Relaxed surfaces of Fe3Al13 (R3c)

Miller indices refer to the conventional cell with roughly a = 14.5 Å, c = 7.7 Å. A slab's termination, or an adsorbate's site, needn't be the most stable one. Unless it was free, the lattice is the bulk crystal's, which may come from another functional.

A (12-32) slab (104 Al and 24 Fe atoms), relaxed in r2SCAN with the first 49 atoms held:
128
Lattice="9.7439 0 0 -3.9977 15.7915 0 0 0 25.9181" pbc="T T F"
Fe -0.017 2.269 10.784
Al -0.965 4.567 10.774
Al 4.841 1.837 10.999
Al 2.211 1.272 11.07
Al 7.471 1.451 11.291
Fe 3.908 14.188 11.311
Al -0.748 14.617 11.278
Al 1.858 10.441 11.643
Al 6.78 10.658 11.591
Al 1.429 3.934 11.824
Al 6.289 3.959 11.804
Al 4.29 11.834 11.814
Al -0.57 11.865 11.808
Al 9.696 0.032 11.879
Al 2.825 7.928 11.879
Al -3.017 13.327 11.933
Al 1.817 13.081 12.074
Al 5.084 6.502 12.277
Fe 4.71 9.49 12.338
Al -0.305 9.08 12.401
Al 0.601 6.55 12.558
Al 7.714 6.076 12.655
Fe 2.856 5.63 12.838
Al 3.816 3.332 12.913
Al 8.725 3.064 13.005
Al 2.568 15.457 13.089
Fe 5.907 2.028 13.242
Al 3.882 0.672 13.313
Al 6.755 8.583 13.306
Fe -2.161 15.138 13.356
Al 1.251 1.721 13.543
Al 4.731 13.989 13.612
Al -0.091 13.807 13.741
Fe 0.858 11.509 13.751
Al 3.086 10.512 14.037
Al 5.715 11.077 13.966
Al 4.124 8.065 14.246
Fe -0.964 7.636 14.278
Al -1.398 10.691 14.259
Al 6.73 3.89 14.61
Al 1.908 4.107 14.559
Al 7.697 1.376 14.847
Al -0.582 5.282 14.781
Al 4.302 5.314 14.775
Al 0.826 9.272 14.847
Al -2.581 13.199 14.772
Al 2.303 13.173 14.792
Al 1.855 6.775 14.9
Al 6.689 6.529 15.041
Al -1.69 15.722 6.743
Al -3.044 12.812 6.986
Al 3.746 13.787 7.25
Al 1.062 5.815 7.386
Al 3.73 10.935 7.471
Al -0.723 11.674 7.513
Al 0.736 14.607 7.525
Fe 5.893 14.882 7.636
Fe 1.759 12.439 7.669
Al 7.071 8.099 7.941
Al -0.056 8.135 7.962
Fe 4.864 8.911 8.168
Al 8.131 5.5 8.298
Al 2.711 7.779 8.421
Fe 2.988 5.027 8.52
Al 5.936 1.365 8.613
Al 3.454 2.61 8.612
Al 4.983 6.532 8.598
Al 1.439 10.31 8.711
Al 6.286 10.679 8.719
Al 1.024 1.027 8.768
Al 8.211 2.671 8.851
Al 5.697 4.065 8.938
Al -1.89 14.337 8.922
Al 1.047 3.75 9.069
Fe 3.805 0.288 9.342
Al 4.411 15.673 9.308
Al 0.316 12.868 9.532
Al 5.555 13.297 9.522
Al 2.938 12.526 9.668
Al -1.027 9.93 9.822
Fe -1.982 12.189 9.987
Al 1.578 6.179 10.144
Al 3.824 9.729 10.06
Al 1.847 15.056 10.248
Al -1.1 7.272 10.313
Fe 6.662 5.849 10.44
Al 5.945 8.272 10.426
Fe 0.991 8.539 10.356
Al 3.86 4.881 10.66
Al 0.226 0.002 15.196
Fe -0.121 2.915 15.344
Al 4.564 2.545 15.385
Al 1.448 15.751 15.459
Al -1.161 15.347 15.649
Fe 3.75 14.888 15.778
Al -0.119 12.114 15.939
Al 4.65 12.542 15.858
Fe 6.814 11.305 16.135
Fe 2.753 8.632 16.16
Al -2.187 8.936 16.187
Al 4.861 9.815 16.284
Al 1.989 2.158 16.452
Fe 5.751 4.896 16.612
Al -0.169 7.381 16.552
Al 2.289 10.982 16.631
Al 4.62 7.115 16.899
Al 7.99 3.972 17.045
Al 0.857 4.592 17.023
Fe 4.068 0.994 17.187
Al 9.027 1.402 17.264
Al 3.513 4.364 17.269
Al -1.921 13.11 17.603
Al 6.547 0.35 17.714
Al 2.745 13.344 17.675
Al 5.331 14.478 17.666
Al 5.619 2.813 17.789
Al 7.05 6.472 17.889
Al 2.101 6.92 17.899
Al 0.311 14.51 18.007
Al 1.86 0.059 18.079
Al 0.901 9.452 18.136
Al -1.4 10.633 18.114
Fe 0.616 12.116 18.064
Al 5.393 11.687 18.247
Fe -1.263 8.242 18.429
Al 3.571 9.168 18.577
Al 6.243 8.992 18.665
Al -0.278 6.079 18.915

A (40-41) slab (104 Al and 24 Fe atoms), relaxed in r2SCAN with the first 50 atoms held:
128
Lattice="13.1473 0 0 5.2778 12.0414 0 0 0 26.2188" pbc="T T F"
Al 13.038 0.946 10.899
Al 5.328 10.327 10.944
Al 6.416 1.112 11.048
Al 15.513 7.394 11.049
Al 2.805 4.231 11.195
Al 13.076 8.546 11.231
Fe 11.773 10.668 11.189
Al 13.322 5.855 11.32
Al 9.427 4.327 11.396
Al 9.52 11.701 11.384
Al 7.074 5.619 11.586
Fe 16.109 12.002 11.761
Al 2.454 1.594 11.938
Al 9.019 1.584 11.907
Al 5.072 7.634 11.92
Fe 7.22 3.219 12.094
Al 16.285 9.625 12.341
Al 13.912 10.84 12.386
Al 13.778 3.493 12.49
Al 10.037 9.303 12.491
Fe 11.533 4.564 12.631
Al 7.317 10.976 12.637
Al 10.113 6.609 12.673
Al 11.575 2.086 12.826
Al 4.785 4.961 12.838
Al 7.748 7.915 12.763
Al 5.023 2.287 13.028
Fe 14.496 8 13.203
Al 15.256 5.688 13.349
Al 11.343 11.686 13.362
Al 17.908 11.713 13.38
Fe 2.884 3.385 13.536
Al 12.55 6.454 13.828
Al 12.39 9.115 13.783
Al 9.587 3.522 13.933
Al 5.768 9.281 13.932
Al 10.027 0.359 14.079
Al 7.15 4.673 14.115
Fe 5.847 6.795 14.073
Al 7.397 1.982 14.205
Al 3.502 0.455 14.281
Al 3.594 7.828 14.268
Al 1.148 1.747 14.47
Fe 10.183 8.129 14.645
Al 12.293 3.762 14.804
Al 8.371 9.753 14.791
Al 14.954 9.763 14.822
Fe 6.573 11.388 14.978
Al 10.359 5.753 15.225
Al 7.986 6.967 15.27
Al 11.188 0.664 7.246
Al 16.953 10.005 7.296
Al 8.374 1.199 7.575
Fe 7.809 3.555 7.606
Al 4.643 7.445 7.624
Al 5.887 5.052 7.867
Fe 14.82 11.065 7.937
Al 5.755 2.432 8.048
Al 10.206 3.391 7.992
Al 8.612 8.242 8.178
Al 12.552 4.878 8.253
Al 0.617 0.487 8.403
Fe 12.333 2.362 8.512
Al 15.246 8.392 8.52
Al 6.153 9.803 8.477
Al 8.769 10.898 8.521
Al 1.447 3.068 8.638
Al 8.532 5.523 8.74
Al 15.121 5.68 8.747
Al 12.969 9.511 8.707
Al 11.258 11.687 8.84
Fe 3.715 3.871 8.957
Fe 13.241 7.104 9.3
Al 3.558 1.522 9.37
Al 6.536 7.371 9.599
Al 10.603 1.195 9.693
Al 8.042 2.828 9.748
Al 16.11 10.541 9.816
Al 4.383 5.978 9.941
Fe 4.247 8.474 9.911
Al 10.682 8.854 9.878
Al 13.727 11.724 9.94
Al 10.99 6.212 10.016
Fe 7.296 11.735 10.275
Al 11.874 3.524 10.476
Al 5.475 3.623 10.483
Al 7.989 9.442 10.579
Fe 8.816 7.208 10.65
Fe 5.607 0.749 15.422
Al 4.014 5.4 15.389
Al 14.836 4.12 15.535
Al 13.127 11.68 15.458
Al 4.106 2.72 15.622
Al 14.532 7.08 15.585
Al 12.071 0.961 15.712
Al 10.947 10.279 15.754
Fe 8.529 4.116 16.024
Al 17.428 10.249 16.024
Al 9.413 1.874 16.158
Al 5.393 7.796 16.216
Fe 15.404 11.621 16.339
Al 6.371 5.294 16.535
Al 11.871 7.735 16.519
Al 6.635 2.623 16.647
Fe 13.13 2.86 16.843
Al 8.955 11.782 16.835
Al 1.215 0.816 17.04
Al 9.29 8.601 17.056
Al 6.769 10.119 17.114
Al 10.795 3.936 17.196
Al 12.998 5.307 17.25
Al 13.646 9.809 17.38
Fe 4.31 4.277 17.598
Fe 13.863 7.468 17.729
Al 6.329 0.034 17.796
Al 15.548 5.801 17.841
Al 8.747 5.742 17.851
Al 2.129 3.144 17.96
Al 15.917 8.458 18.115
Al 11.494 1.528 18.231
Al 4.533 1.903 18.227
Fe 5.041 8.926 18.159
Al 8.98 0.299 18.297
Al 7.132 7.775 18.385
Al 8.613 2.98 18.55
Al 16.877 10.97 18.453
Al 4.84 6.521 18.599
Al 6.323 4.154 18.955

A (0001) slab (130 Al and 30 Fe atoms), relaxed in r2SCAN with the first 51 atoms held:
160
Lattice="14.3849 0 0 7.1924 12.4577 0 0 0 26.9124" pbc="T T F"
Al 3.616 2.078 11.549
Al 10.777 2.092 11.549
Al 7.184 8.287 11.549
Fe 2.489 0.012 12.186
Al 9.2 0.016 12.209
Al 6.341 1.888 12.198
Fe 13.129 2.15 12.186
Al 2.606 4.482 12.209
Al 9.579 4.547 12.198
Al 5.657 6.022 12.198
Al 12.922 6.498 12.166
Al 16.682 7.942 12.166
Al 9.771 7.96 12.209
Fe 5.959 10.296 12.186
Al 13.551 10.476 12.166
Al 0 0 12.266
Al 14.393 4.134 12.823
Al 10.769 10.383 12.823
Al 17.993 10.398 12.823
Al 8.655 2.345 13.44
Al 4.896 3.789 13.44
Al 8.026 6.323 13.44
Al 4.587 0.33 13.483
Al 11.998 0.395 13.472
Al 1.535 1.87 13.472
Al 11.806 3.807 13.483
Fe 15.619 6.143 13.46
Al 5.185 8.321 13.483
Fe 11.896 8.318 13.46
Al 14.385 8.305 13.54
Al 8.044 10.193 13.472
Fe 15.64 10.455 13.46
Al 10.808 6.231 14.097
Al 17.97 6.245 14.097
Al 14.377 12.44 14.097
Fe 5.959 1.991 14.734
Al 13.551 2.171 14.714
Fe 9.682 4.165 14.734
Al 13.533 6.041 14.746
Fe 5.937 6.302 14.734
Al 16.772 8.7 14.746
Al 12.85 10.175 14.746
Al 20.114 10.65 14.714
Al 9.489 12.094 14.714
Al 7.192 4.153 14.814
Al 16.392 4.168 14.757
Al 9.798 8.635 14.757
Al 16.964 12.112 14.757
Al 3.608 2.092 15.371
Al 10.769 2.078 15.371
Al 7.201 8.287 15.371
Al 16.378 4.086 7.099
Al 9.734 8.688 7.099
Al 17.042 12.141 7.099
Al 13.541 2.382 7.171
Al 19.936 10.536 7.171
Al 9.677 11.998 7.171
Fe 5.776 2.274 7.348
Fe 9.528 3.865 7.348
Al 7.192 4.153 7.284
Fe 6.274 6.319 7.348
Al 3.461 1.938 7.735
Al 10.976 2.028 7.735
Al 7.141 8.492 7.735
Al 0 0 8.147
Al 8.082 1.856 8.14
Al 4.759 4.531 8.14
Al 8.737 6.071 8.14
Al 5.397 0.01 8.173
Al 11.678 4.669 8.173
Al 4.503 7.779 8.173
Al 16.185 6.409 8.253
Al 11.843 7.694 8.253
Al 15.127 10.812 8.253
Fe 15.493 2.191 8.51
Fe 8.536 10.403 8.51
Fe 19.126 12.321 8.51
Al 14.373 4.356 8.905
Al 10.971 10.29 8.905
Al 17.811 10.269 8.905
Al 14.385 8.305 9.343
Al 5.701 2.422 9.614
Al 9.437 3.726 9.614
Al 6.44 6.309 9.614
Al 2.182 0.309 9.692
Al 9.784 0.341 9.655
Al 13.027 1.735 9.692
Al 2.596 3.814 9.655
Fe 13.007 6.212 9.705
Fe 16.886 8.158 9.705
Al 9.197 8.303 9.655
Al 6.369 10.414 9.692
Fe 13.262 10.545 9.705
Al 7.196 0.103 10.287
Al 3.684 6.174 10.287
Al 10.698 6.18 10.287
Al 15.242 6.19 10.838
Al 12.124 8.621 10.838
Al 15.788 10.105 10.838
Al 15.239 2.258 10.942
Al 12.369 4.141 10.853
Al 18.999 8.641 10.853
Al 8.721 10.589 10.942
Al 11.787 12.133 10.853
Al 19.195 12.068 10.942
Fe 8.45 2.03 11.015
Fe 4.726 4.125 11.015
Fe 8.402 6.303 11.015
Al 7.192 4.153 11.051
Fe 11.894 0.067 15.91
Fe 1.303 2.124 15.91
Fe 8.38 10.267 15.91
Al 8.064 1.746 15.987
Al 4.673 4.6 15.987
Al 8.84 6.111 15.987
Al 15.782 6.533 16.039
Al 12.151 7.982 16.039
Al 15.222 10.401 16.039
Al 5.256 0.05 16.088
Al 11.713 4.527 16.088
Al 4.607 7.881 16.088
Al 0 0 16.245
Al 14.344 4.019 16.637
Al 18.117 10.412 16.637
Al 10.694 10.484 16.637
Al 5.921 2.531 17.141
Al 9.233 3.862 17.141
Al 6.424 6.064 17.141
Fe 13.205 6.083 17.21
Fe 16.9 8.394 17.21
Fe 13.05 10.439 17.21
Al 2.476 0.505 17.303
Al 12.709 1.892 17.303
Al 6.392 10.061 17.303
Al 9.817 0.284 17.453
Al 2.53 3.815 17.453
Al 9.231 8.36 17.453
Al 14.385 8.305 17.584
Al 17.736 6.244 18.152
Al 10.924 6.433 18.152
Al 14.494 12.238 18.152
Fe 8.289 2.032 18.375
Fe 4.808 4.263 18.375
Fe 8.481 6.162 18.375
Al 15.142 2.101 18.58
Al 15.121 5.762 18.567
Al 11.815 8.939 18.567
Al 16.219 10.214 18.567
Al 8.633 10.751 18.58
Al 19.379 12.063 18.58
Al 12.475 4.193 18.679
Al 18.901 8.707 18.679
Al 11.779 12.015 18.679
Al 7.192 4.153 18.858
Al 10.655 2.13 19.114
Al 3.71 2.165 19.114
Al 7.213 8.163 19.114
Al 6.251 1.82 19.659
Al 9.684 4.504 19.659
Al 5.643 6.135 19.659
